Relaxed structures from a DFT study of N at the coincidence interface of Ir(111) with two sheets of graphene

They can include metastable forms and reference structures, such as a clean host or a free molecule. Learned potentials proposed many of the starting structures, and made any amorphous part.

A periodic cell (Ir108N), relaxed in r2SCAN+rVV10:
109
Lattice="11.4992 0 0 0 11.4992 0 0 0 11.4992" pbc="T T T"
Ir 7.664 0.002 0
Ir 5.752 1.919 -0.001
Ir 7.664 3.84 0
Ir 3.869 3.872 0
Ir 1.918 5.754 -0.001
Ir 9.578 5.755 0
Ir 0 7.666 -0.001
Ir 3.838 7.666 0.001
Ir 9.547 9.549 0
Ir 5.752 9.58 0.001
N 0.957 0.961 0.96
Ir 5.752 0.002 1.918
Ir 9.572 0 1.92
Ir 3.844 1.921 1.92
Ir 7.665 1.92 1.918
Ir 1.92 3.845 1.921
Ir 5.753 3.84 1.918
Ir 9.547 3.872 1.917
Ir 3.838 5.755 1.917
Ir 7.66 5.76 1.919
Ir 11.498 5.755 1.919
Ir 1.918 7.666 1.918
Ir 5.756 7.662 1.919
Ir 9.579 7.667 1.917
Ir 3.869 9.549 1.918
Ir 7.663 9.58 1.918
Ir 11.496 9.574 1.92
Ir 11.362 2.058 2.054
Ir 2.054 11.363 2.054
Ir 7.663 0.002 3.838
Ir 11.497 -0.001 3.845
Ir 1.92 1.921 3.844
Ir 5.753 1.92 3.839
Ir 3.832 3.835 3.833
Ir 7.658 3.838 3.837
Ir 1.917 5.755 3.838
Ir 5.751 5.752 3.835
Ir 9.579 5.761 3.837
Ir 0 7.665 3.839
Ir 3.837 7.659 3.837
Ir 7.665 7.668 3.835
Ir 5.759 9.583 3.837
Ir 9.584 9.586 3.833
Ir 3.869 0.002 3.87
Ir 9.547 1.919 3.869
Ir 0 3.872 3.869
Ir 1.917 9.55 3.87
Ir 5.75 3.837 5.75
Ir 1.917 0.003 5.753
Ir 5.756 -0.001 5.757
Ir 9.578 0.002 5.753
Ir -0.001 1.92 5.752
Ir 3.838 1.919 5.753
Ir 7.66 1.921 5.757
Ir 1.917 3.84 5.753
Ir 9.579 3.84 5.759
Ir 3.835 5.752 5.751
Ir 7.665 5.753 5.751
Ir 11.497 5.759 5.757
Ir 1.919 7.661 5.757
Ir 5.751 7.669 5.751
Ir 9.58 7.668 5.751
Ir 0 9.58 5.753
Ir 3.836 9.582 5.76
Ir 7.666 9.584 5.751
Ir -0.001 0.002 7.664
Ir 3.838 0.002 7.664
Ir 7.659 0 7.659
Ir 1.918 1.921 7.665
Ir 5.756 1.921 7.661
Ir 9.578 1.919 7.664
Ir 0.001 3.84 7.664
Ir 3.837 3.838 7.657
Ir 7.666 3.838 7.666
Ir 1.919 5.759 7.66
Ir 5.75 5.753 7.665
Ir 9.582 5.752 7.666
Ir 3.835 7.669 7.666
Ir 7.666 7.668 7.666
Ir 11.497 7.663 7.66
Ir 1.917 9.58 7.663
Ir 5.751 9.584 7.666
Ir 9.579 9.582 7.657
Ir 9.547 0.003 9.547
Ir 3.868 1.919 9.547
Ir 1.917 3.872 9.548
Ir 0 9.55 9.547
Ir 1.919 -0.001 9.573
Ir 5.753 0.002 9.578
Ir 7.664 1.919 9.578
Ir 11.497 1.923 9.572
Ir 5.759 3.84 9.58
Ir 9.583 3.835 9.583
Ir -0.001 5.755 9.578
Ir 3.836 5.761 9.58
Ir 7.666 5.753 9.582
Ir 1.917 7.666 9.578
Ir 5.751 7.668 9.581
Ir 9.58 7.66 9.58
Ir 3.833 9.585 9.584
Ir 7.657 9.582 9.58
Ir 2.054 2.057 11.364
Ir 11.361 11.364 11.363
Ir 3.843 -0.001 11.497
Ir 9.573 1.923 11.497
Ir 11.496 3.846 11.497
Ir 5.757 5.759 11.498
Ir 7.66 7.662 11.497
Ir 1.92 9.575 11.496

A periodic cell (Ir107N), relaxed in r2SCAN+rVV10:
108
Lattice="11.4992 0 0 0 11.4992 0 0 0 11.4992" pbc="T T T"
Ir 1.929 5.737 0
N 8.259 10.905 0.591
Ir 1.91 0.007 1.91
Ir 5.725 0.023 1.908
Ir 9.568 0.06 1.902
Ir 3.829 1.923 1.911
Ir 7.642 1.941 1.909
Ir 11.491 1.915 1.915
Ir 1.907 3.837 1.917
Ir 5.743 3.836 1.911
Ir 9.578 3.836 1.913
Ir 3.829 5.759 1.916
Ir 7.659 5.755 1.909
Ir 11.492 5.759 1.91
Ir 1.906 7.673 1.909
Ir 5.751 7.674 1.914
Ir 9.582 7.659 1.917
Ir 0.006 9.583 1.916
Ir 3.829 9.586 1.913
Ir 7.607 9.596 1.902
Ir 0.006 0.003 3.839
Ir 3.825 0.004 3.831
Ir 7.644 0.022 3.825
Ir 1.911 1.922 3.832
Ir 5.738 1.928 3.829
Ir 9.581 1.914 3.825
Ir 3.826 3.839 3.826
Ir 7.661 3.841 3.832
Ir 11.494 3.837 3.829
Ir 1.91 5.755 3.828
Ir 5.743 5.754 3.832
Ir 9.576 5.758 3.827
Ir 3.828 7.67 3.829
Ir 7.662 7.66 3.839
Ir 11.493 7.673 3.828
Ir 1.907 9.589 3.827
Ir 5.751 9.584 3.824
Ir 9.581 9.583 3.84
Ir 5.741 0.006 5.745
Ir 9.575 0.007 5.744
Ir 3.825 1.926 5.747
Ir 7.661 1.923 5.745
Ir 11.497 1.922 5.746
Ir 1.909 3.84 5.744
Ir 5.74 3.841 5.747
Ir 9.582 3.837 5.74
Ir 3.825 5.756 5.744
Ir 11.493 5.755 5.744
Ir 1.911 7.672 5.744
Ir 5.743 7.667 5.745
Ir 9.575 7.673 5.74
Ir 3.828 9.582 5.74
Ir 7.658 9.589 5.744
Ir 11.492 9.59 5.74
Ir 1.928 0.001 5.762
Ir 7.665 5.737 5.763
Ir 3.832 0.004 7.665
Ir 7.657 0.008 7.683
Ir 11.496 0.004 7.659
Ir 1.913 1.926 7.658
Ir 5.746 1.919 7.667
Ir 9.576 1.922 7.662
Ir 3.831 3.834 7.664
Ir 7.662 3.834 7.666
Ir 11.491 3.839 7.66
Ir 1.911 5.755 7.659
Ir 5.74 5.752 7.658
Ir 9.582 5.759 7.662
Ir 3.827 7.673 7.66
Ir 7.661 7.669 7.659
Ir 11.495 7.67 7.662
Ir 1.907 9.583 7.662
Ir 5.743 9.588 7.662
Ir 9.579 9.586 7.663
Ir 1.911 0.005 9.575
Ir 5.767 0.005 9.601
Ir 9.573 0.023 9.559
Ir 3.833 1.919 9.579
Ir 7.66 1.896 9.603
Ir 11.494 1.928 9.571
Ir 1.913 3.841 9.573
Ir 5.745 3.833 9.579
Ir 9.576 3.836 9.577
Ir 3.825 5.752 9.573
Ir 7.66 5.754 9.576
Ir 11.497 5.754 9.577
Ir 1.911 7.668 9.577
Ir 5.738 7.671 9.572
Ir 9.58 7.674 9.585
Ir 3.829 9.588 9.576
Ir 7.643 9.593 9.559
Ir 11.49 9.584 9.585
Ir 9.569 9.594 11.44
Ir 3.85 0.009 11.491
Ir 11.49 0.022 11.476
Ir 1.912 1.923 11.495
Ir 5.77 1.896 11.494
Ir 9.574 1.941 11.477
Ir 3.833 3.834 11.495
Ir 7.657 3.815 11.491
Ir 11.497 3.841 11.494
Ir 5.742 5.754 11.494
Ir 9.575 5.755 11.493
Ir 0.005 7.66 11.495
Ir 3.825 7.669 11.494
Ir 7.642 7.674 11.476
Ir 1.91 9.589 11.492
Ir 5.726 9.594 11.477

A periodic cell (C64Ir78N), relaxed in r2SCAN+rVV10 with the first 45 atoms held:
143
Lattice="9.4881 2.3477 0 -6.7772 7.0431 0 0 0 21.2201" pbc="T T T"
C 3.05 2.923 15.639
C 5.421 3.511 15.639
C 4.066 3.901 15.63
C 3.727 5.27 15.639
C 1.017 0.967 15.684
C 3.389 1.554 15.655
C 5.76 2.142 15.655
C 0.678 2.336 15.676
C -0.678 2.728 15.681
C 8.132 2.728 15.684
C 1.695 3.314 15.655
C -1.017 4.097 15.677
C 7.792 4.097 15.676
C -2.373 4.488 15.678
C 6.437 4.489 15.655
C 1.356 4.683 15.658
C 0 5.075 15.678
C 2.372 5.661 15.655
C -2.712 5.858 15.677
C 6.098 5.858 15.658
C -4.067 6.249 15.681
C 4.743 6.248 15.655
C -0.339 6.445 15.677
C -1.695 6.837 15.678
C 2.033 7.031 15.676
C 0.677 7.423 15.681
C -4.405 7.619 15.676
C 4.404 7.618 15.676
C 3.049 8.009 15.684
C -2.033 8.207 15.658
C 0.338 8.793 15.676
C 2.71 9.379 15.696
Ir -1.356 2.334 19.129
Ir 1.353 2.339 19.13
Ir 4.063 2.337 19.133
Ir 6.775 2.333 19.13
Ir -2.71 4.682 19.129
Ir 0 4.686 19.129
Ir 2.712 4.686 19.133
Ir 5.422 4.681 19.133
Ir -4.069 7.033 19.129
Ir -1.358 7.031 19.129
Ir 1.357 7.033 19.129
Ir 4.069 7.032 19.13
Ir 2.71 9.379 19.128
Ir -0.002 1.554 0.076
Ir 2.708 1.554 0.076
Ir 5.418 1.554 0.077
Ir -1.358 3.901 0.075
Ir 1.355 3.903 0.08
Ir 4.063 3.903 0.081
Ir 6.774 3.902 0.08
Ir -5.425 6.248 0.08
Ir -2.713 6.248 0.077
Ir 5.419 6.248 0.079
Ir -0.001 6.251 0.077
Ir 2.71 6.251 0.08
Ir 1.354 8.597 0.076
Ir 1.351 0.771 2.275
Ir -2.71 3.117 2.277
Ir -0.003 3.117 2.274
Ir 2.705 3.115 2.277
Ir 5.419 3.117 2.277
Ir 8.131 3.119 2.275
Ir -4.068 5.466 2.277
Ir -1.358 5.466 2.275
Ir 1.352 5.466 2.276
Ir 4.064 5.466 2.279
Ir -2.714 7.813 2.276
Ir -0.003 7.813 2.276
Ir 2.707 7.817 2.278
Ir -1.366 2.337 4.496
Ir 1.359 2.338 4.497
Ir 4.067 2.333 4.499
Ir 6.774 2.331 4.499
Ir -2.717 4.685 4.5
Ir -0.004 4.682 4.5
Ir 2.708 4.684 4.505
Ir 5.415 4.68 4.503
Ir -4.068 7.029 4.5
Ir -1.359 7.028 4.504
Ir 1.35 7.025 4.5
Ir 4.065 7.027 4.505
Ir 2.708 9.368 4.498
Ir 5.423 1.55 6.697
Ir -0.005 1.55 6.652
Ir 2.7 1.554 6.703
Ir -1.361 3.888 6.704
Ir 1.347 3.883 6.707
Ir 4.067 3.895 6.692
Ir 6.786 3.901 6.704
Ir -0.007 6.239 6.699
Ir 2.703 6.24 6.692
Ir 5.417 6.249 6.692
Ir -5.435 6.256 6.708
Ir -2.718 6.25 6.698
Ir 1.359 8.596 6.701
Ir 1.423 0.733 8.919
Ir -2.763 3.138 8.862
Ir 2.751 3.141 8.863
Ir 5.417 3.11 8.877
Ir 8.06 3.066 8.914
Ir -0.014 3.191 8.917
Ir -4.069 5.462 8.877
Ir -1.368 5.466 8.876
Ir 1.345 5.464 8.878
Ir 4.06 5.462 8.87
Ir -2.709 7.814 8.875
Ir -0.008 7.803 8.875
Ir 2.705 7.757 8.86
N -0.008 1.544 9.929
C 4.855 1.206 12.35
C 4.517 2.575 12.349
C 3.839 5.314 12.343
C 2.482 0.619 12.408
C 7.229 1.793 12.397
C 2.143 1.989 12.427
C 3.16 2.966 12.368
C -1.921 3.16 12.405
C 6.891 3.162 12.407
C -3.276 3.552 12.359
C 5.535 3.553 12.356
C 0.451 3.747 12.426
C -0.904 4.139 12.397
C 2.823 4.336 12.361
C 1.467 4.726 12.376
C -3.616 4.923 12.354
C 5.195 4.923 12.35
C -4.972 5.315 12.378
C -1.243 5.509 12.352
C -2.6 5.901 12.352
C 1.129 6.097 12.359
C -0.226 6.488 12.355
C -5.311 6.684 12.428
C 3.501 6.684 12.367
C 2.146 7.076 12.377
C -2.939 7.271 12.358
C -0.565 7.858 12.354
C 1.808 8.445 12.421
C 0.112 0.031 12.477
C -0.227 1.401 12.508
C -1.583 1.792 12.462
C 0.79 2.38 12.486

A periodic cell (C64Ir78N), relaxed in r2SCAN+rVV10 with the first 45 atoms held:
143
Lattice="9.4881 2.3477 0 -6.7772 7.0431 0 0 0 21.2201" pbc="T T T"
C 3.05 2.923 15.639
C 5.421 3.511 15.639
C 4.066 3.901 15.63
C 3.727 5.27 15.639
C 1.017 0.967 15.684
C 3.389 1.554 15.655
C 5.76 2.142 15.655
C 0.678 2.336 15.676
C -0.678 2.728 15.681
C 8.132 2.728 15.684
C 1.695 3.314 15.655
C -1.017 4.097 15.677
C 7.792 4.097 15.676
C -2.373 4.488 15.678
C 6.437 4.489 15.655
C 1.356 4.683 15.658
C 0 5.075 15.678
C 2.372 5.661 15.655
C -2.712 5.858 15.677
C 6.098 5.858 15.658
C -4.067 6.249 15.681
C 4.743 6.248 15.655
C -0.339 6.445 15.677
C -1.695 6.837 15.678
C 2.033 7.031 15.676
C 0.677 7.423 15.681
C -4.405 7.619 15.676
C 4.404 7.618 15.676
C 3.049 8.009 15.684
C -2.033 8.207 15.658
C 0.338 8.793 15.676
C 2.71 9.379 15.696
Ir -1.356 2.334 19.129
Ir 1.353 2.339 19.13
Ir 4.063 2.337 19.133
Ir 6.775 2.333 19.13
Ir -2.71 4.682 19.129
Ir 0 4.686 19.129
Ir 2.712 4.686 19.133
Ir 5.422 4.681 19.133
Ir -4.069 7.033 19.129
Ir -1.358 7.031 19.129
Ir 1.357 7.033 19.129
Ir 4.069 7.032 19.13
Ir 2.71 9.379 19.128
Ir -0.004 1.557 0.079
Ir 2.708 1.556 0.075
Ir 5.42 1.555 0.076
Ir -1.358 3.902 0.078
Ir 1.352 3.904 0.076
Ir 4.066 3.905 0.08
Ir 6.775 3.904 0.08
Ir -2.714 6.249 0.078
Ir -5.425 6.252 0.076
Ir -0.002 6.25 0.076
Ir 2.71 6.253 0.077
Ir 5.421 6.252 0.079
Ir 1.352 8.599 0.077
Ir 1.353 0.774 2.274
Ir -2.714 3.121 2.278
Ir 0.001 3.121 2.276
Ir 2.708 3.12 2.273
Ir 5.416 3.119 2.276
Ir 8.13 3.12 2.276
Ir -4.07 5.473 2.276
Ir -1.357 5.469 2.275
Ir 1.353 5.469 2.274
Ir 4.063 5.47 2.275
Ir -2.715 7.817 2.273
Ir -0.003 7.817 2.275
Ir 2.708 7.817 2.276
Ir -1.362 2.338 4.502
Ir 1.345 2.342 4.494
Ir 4.069 2.342 4.494
Ir 6.778 2.337 4.498
Ir -2.712 4.684 4.504
Ir -0.006 4.69 4.499
Ir 2.707 4.686 4.497
Ir 5.419 4.689 4.502
Ir -4.069 7.025 4.496
Ir -1.358 7.033 4.498
Ir 1.352 7.033 4.503
Ir 4.061 7.029 4.499
Ir 2.707 9.379 4.498
Ir 2.706 1.556 6.65
Ir 0.008 1.559 6.702
Ir 5.41 1.561 6.701
Ir -1.361 3.908 6.691
Ir 1.35 3.895 6.7
Ir 4.059 3.89 6.702
Ir 6.778 3.902 6.69
Ir 2.704 6.245 6.697
Ir 5.414 6.247 6.691
Ir -5.418 6.254 6.7
Ir -2.725 6.263 6.708
Ir -0.008 6.257 6.697
Ir 1.357 8.599 6.695
Ir 1.281 0.725 8.911
Ir -2.715 3.123 8.868
Ir -0.051 3.146 8.858
Ir 8.127 3.119 8.872
Ir 2.697 3.201 8.909
Ir 5.461 3.152 8.861
Ir -4.072 5.416 8.862
Ir -1.357 5.473 8.878
Ir 1.341 5.474 8.873
Ir 4.055 5.471 8.877
Ir -2.644 7.786 8.917
Ir 0 7.826 8.873
Ir 2.702 7.81 8.872
N 2.698 1.556 9.922
C -0.227 1.316 12.418
C -1.582 1.706 12.375
C 0.79 2.293 12.445
C 4.515 2.49 12.416
C -1.921 3.076 12.36
C 6.889 3.076 12.367
C -3.277 3.468 12.353
C 5.533 3.467 12.366
C 0.45 3.663 12.39
C -0.905 4.054 12.363
C 2.822 4.25 12.4
C 1.467 4.642 12.381
C -3.616 4.838 12.379
C 5.195 4.837 12.358
C -4.972 5.23 12.398
C 3.839 5.229 12.363
C -1.244 5.425 12.359
C -2.601 5.816 12.395
C 1.128 6.011 12.357
C -0.228 6.403 12.361
C -5.309 6.599 12.449
C 3.5 6.599 12.371
C -6.665 6.989 12.423
C 2.145 6.99 12.371
C -2.94 7.184 12.447
C -0.567 7.772 12.372
C -1.923 8.163 12.414
C 1.807 8.36 12.384
C 0.451 8.75 12.372
C 2.144 1.903 12.497
C 3.16 2.882 12.457
C -4.294 7.575 12.496

A periodic cell (C64Ir78N), relaxed in r2SCAN+rVV10 with the first 45 atoms held:
143
Lattice="9.4881 2.3477 0 -6.7772 7.0431 0 0 0 21.2201" pbc="T T T"
C 3.05 2.923 15.639
C 5.421 3.511 15.639
C 4.066 3.901 15.63
C 3.727 5.27 15.639
C 1.017 0.967 15.684
C 3.389 1.554 15.655
C 5.76 2.142 15.655
C 0.678 2.336 15.676
C -0.678 2.728 15.681
C 8.132 2.728 15.684
C 1.695 3.314 15.655
C -1.017 4.097 15.677
C 7.792 4.097 15.676
C -2.373 4.488 15.678
C 6.437 4.489 15.655
C 1.356 4.683 15.658
C 0 5.075 15.678
C 2.372 5.661 15.655
C -2.712 5.858 15.677
C 6.098 5.858 15.658
C -4.067 6.249 15.681
C 4.743 6.248 15.655
C -0.339 6.445 15.677
C -1.695 6.837 15.678
C 2.033 7.031 15.676
C 0.677 7.423 15.681
C -4.405 7.619 15.676
C 4.404 7.618 15.676
C 3.049 8.009 15.684
C -2.033 8.207 15.658
C 0.338 8.793 15.676
C 2.71 9.379 15.696
Ir -1.356 2.334 19.129
Ir 1.353 2.339 19.13
Ir 4.063 2.337 19.133
Ir 6.775 2.333 19.13
Ir -2.71 4.682 19.129
Ir 0 4.686 19.129
Ir 2.712 4.686 19.133
Ir 5.422 4.681 19.133
Ir -4.069 7.033 19.129
Ir -1.358 7.031 19.129
Ir 1.357 7.033 19.129
Ir 4.069 7.032 19.13
Ir 2.71 9.379 19.128
Ir -0.002 1.555 0.077
Ir 2.709 1.555 0.076
Ir 5.421 1.552 0.079
Ir -1.357 3.903 0.078
Ir 1.352 3.904 0.078
Ir 4.065 3.903 0.076
Ir 6.777 3.902 0.076
Ir -0.002 6.25 0.078
Ir -5.422 6.252 0.077
Ir -2.711 6.25 0.078
Ir 2.71 6.252 0.076
Ir 5.423 6.252 0.078
Ir 1.355 8.597 0.077
Ir 1.355 0.772 2.275
Ir -2.714 3.117 2.276
Ir 0 3.119 2.275
Ir 2.711 3.12 2.272
Ir 5.42 3.121 2.272
Ir 8.132 3.12 2.275
Ir -4.067 5.468 2.275
Ir -1.356 5.467 2.277
Ir 1.358 5.467 2.276
Ir 4.066 5.467 2.272
Ir -2.712 7.818 2.275
Ir 0 7.815 2.275
Ir 2.711 7.815 2.275
Ir -1.351 2.335 4.498
Ir 1.355 2.334 4.497
Ir 4.067 2.328 4.494
Ir 6.778 2.335 4.497
Ir -2.71 4.686 4.503
Ir -0.003 4.683 4.502
Ir 2.704 4.687 4.493
Ir 5.428 4.688 4.493
Ir -4.069 7.027 4.499
Ir -1.353 7.029 4.503
Ir 1.353 7.035 4.499
Ir 4.066 7.032 4.497
Ir 2.711 9.379 4.503
Ir 4.066 3.901 6.648
Ir 0.006 1.553 6.695
Ir 2.719 1.556 6.698
Ir 5.411 1.563 6.703
Ir -1.35 3.899 6.691
Ir 1.369 3.905 6.701
Ir 6.77 3.906 6.698
Ir -5.425 6.242 6.697
Ir -2.714 6.244 6.692
Ir 2.709 6.238 6.699
Ir 5.418 6.234 6.702
Ir -0.001 6.253 6.691
Ir 1.352 8.601 6.695
Ir 1.356 0.761 8.871
Ir -2.666 3.147 8.86
Ir 0.003 3.112 8.874
Ir 2.644 3.069 8.909
Ir 5.496 3.087 8.909
Ir 8.139 3.127 8.87
Ir -4.073 5.465 8.875
Ir -1.355 5.465 8.87
Ir 1.307 5.489 8.861
Ir 4.056 5.545 8.909
Ir -2.709 7.761 8.861
Ir 0.002 7.819 8.875
Ir 2.7 7.817 8.87
N 4.065 3.9 9.92
C -0.284 1.368 12.399
C -1.639 1.759 12.4
C 2.088 1.956 12.425
C 0.732 2.346 12.403
C -1.978 3.128 12.382
C 6.832 3.129 12.419
C -3.335 3.519 12.399
C 0.394 3.716 12.384
C -0.962 4.107 12.365
C 1.412 4.694 12.403
C -3.673 4.89 12.379
C -5.028 5.282 12.398
C -1.3 5.477 12.351
C -2.657 5.869 12.363
C 1.072 6.064 12.382
C -0.283 6.456 12.363
C -5.367 6.651 12.398
C 3.444 6.651 12.42
C -6.722 7.042 12.405
C 2.089 7.043 12.399
C -2.995 7.238 12.382
C -4.351 7.63 12.402
C -0.622 7.825 12.38
C -1.979 8.217 12.401
C 1.75 8.412 12.396
C 0.394 8.803 12.398
C 4.46 2.542 12.457
C 3.104 2.933 12.463
C 5.477 3.52 12.456
C 2.765 4.304 12.46
C 5.139 4.89 12.454
C 3.782 5.282 12.458

A periodic cell (C64Ir78N), relaxed in r2SCAN+rVV10 with the first 45 atoms held:
143
Lattice="9.4881 2.3477 0 -6.7772 7.0431 0 0 0 21.2201" pbc="T T T"
C 3.05 2.923 15.639
C 5.421 3.511 15.639
C 4.066 3.901 15.63
C 3.727 5.27 15.639
C 1.017 0.967 15.684
C 3.389 1.554 15.655
C 5.76 2.142 15.655
C 0.678 2.336 15.676
C -0.678 2.728 15.681
C 8.132 2.728 15.684
C 1.695 3.314 15.655
C -1.017 4.097 15.677
C 7.792 4.097 15.676
C -2.373 4.488 15.678
C 6.437 4.489 15.655
C 1.356 4.683 15.658
C 0 5.075 15.678
C 2.372 5.661 15.655
C -2.712 5.858 15.677
C 6.098 5.858 15.658
C -4.067 6.249 15.681
C 4.743 6.248 15.655
C -0.339 6.445 15.677
C -1.695 6.837 15.678
C 2.033 7.031 15.676
C 0.677 7.423 15.681
C -4.405 7.619 15.676
C 4.404 7.618 15.676
C 3.049 8.009 15.684
C -2.033 8.207 15.658
C 0.338 8.793 15.676
C 2.71 9.379 15.696
Ir -1.356 2.334 19.129
Ir 1.353 2.339 19.13
Ir 4.063 2.337 19.133
Ir 6.775 2.333 19.13
Ir -2.71 4.682 19.129
Ir 0 4.686 19.129
Ir 2.712 4.686 19.133
Ir 5.422 4.681 19.133
Ir -4.069 7.033 19.129
Ir -1.358 7.031 19.129
Ir 1.357 7.033 19.129
Ir 4.069 7.032 19.13
Ir 2.71 9.379 19.128
Ir -0.001 1.555 0.079
Ir 2.708 1.555 0.079
Ir 5.422 1.554 0.075
Ir -1.354 3.902 0.078
Ir 1.355 3.901 0.079
Ir 4.066 3.902 0.077
Ir 6.78 3.902 0.079
Ir -2.711 6.25 0.074
Ir 0 6.248 0.078
Ir 2.712 6.25 0.077
Ir -5.423 6.25 0.077
Ir 5.423 6.251 0.077
Ir 1.356 8.598 0.076
Ir 1.357 0.77 2.276
Ir -2.71 3.119 2.276
Ir 0.002 3.118 2.278
Ir 2.716 3.118 2.276
Ir 5.423 3.118 2.273
Ir 8.132 3.116 2.277
Ir -4.065 5.466 2.275
Ir -1.355 5.47 2.275
Ir 1.358 5.467 2.275
Ir 4.068 5.466 2.275
Ir -2.708 7.814 2.273
Ir 0.001 7.815 2.273
Ir 2.713 7.814 2.276
Ir -1.352 2.338 4.503
Ir 1.355 2.334 4.502
Ir 4.062 2.337 4.494
Ir 6.787 2.339 4.495
Ir -2.71 4.678 4.499
Ir 0.005 4.68 4.503
Ir 2.712 4.686 4.499
Ir 5.424 4.683 4.497
Ir -4.063 7.028 4.497
Ir -1.352 7.021 4.495
Ir 1.36 7.029 4.497
Ir 4.069 7.029 4.503
Ir 2.719 9.377 4.498
Ir 5.425 1.55 6.649
Ir 0.011 1.55 6.689
Ir 2.729 1.554 6.702
Ir -1.355 3.896 6.693
Ir 1.36 3.903 6.691
Ir 4.07 3.889 6.702
Ir 6.777 3.885 6.704
Ir -5.412 6.246 6.695
Ir -2.7 6.249 6.7
Ir 5.422 6.24 6.698
Ir -0.006 6.256 6.703
Ir 2.712 6.251 6.695
Ir 1.353 8.6 6.697
Ir 1.361 0.759 8.872
Ir -2.709 3.119 8.878
Ir 0.007 3.115 8.868
Ir 2.669 3.137 8.861
Ir 8.184 3.146 8.857
Ir 5.42 3.197 8.914
Ir -1.348 5.412 8.862
Ir -4.064 5.455 8.874
Ir 1.363 5.466 8.876
Ir 4.061 5.467 8.875
Ir -2.772 7.763 8.913
Ir 0.08 7.78 8.907
Ir 2.72 7.817 8.87
N 5.43 1.551 9.92
C -0.027 0.031 12.408
C 2.345 0.619 12.414
C -0.366 1.4 12.395
C -1.721 1.79 12.393
C 2.006 1.988 12.396
C 0.651 2.378 12.377
C 3.024 2.966 12.396
C -2.06 3.161 12.364
C 6.751 3.16 12.434
C -3.415 3.552 12.361
C 5.395 3.552 12.424
C 0.312 3.748 12.36
C -1.043 4.14 12.364
C 2.685 4.336 12.364
C 1.329 4.727 12.358
C -3.754 4.923 12.369
C 5.057 4.921 12.375
C -5.11 5.315 12.381
C 3.701 5.314 12.361
C -1.382 5.51 12.389
C -2.738 5.902 12.404
C 0.99 6.098 12.387
C -0.365 6.489 12.429
C -5.449 6.684 12.398
C 3.362 6.684 12.372
C 2.007 7.075 12.397
C -3.076 7.271 12.446
C 1.668 8.444 12.426
C 4.717 1.205 12.496
C 7.09 1.791 12.466
C 4.378 2.574 12.456
C -0.704 7.856 12.491
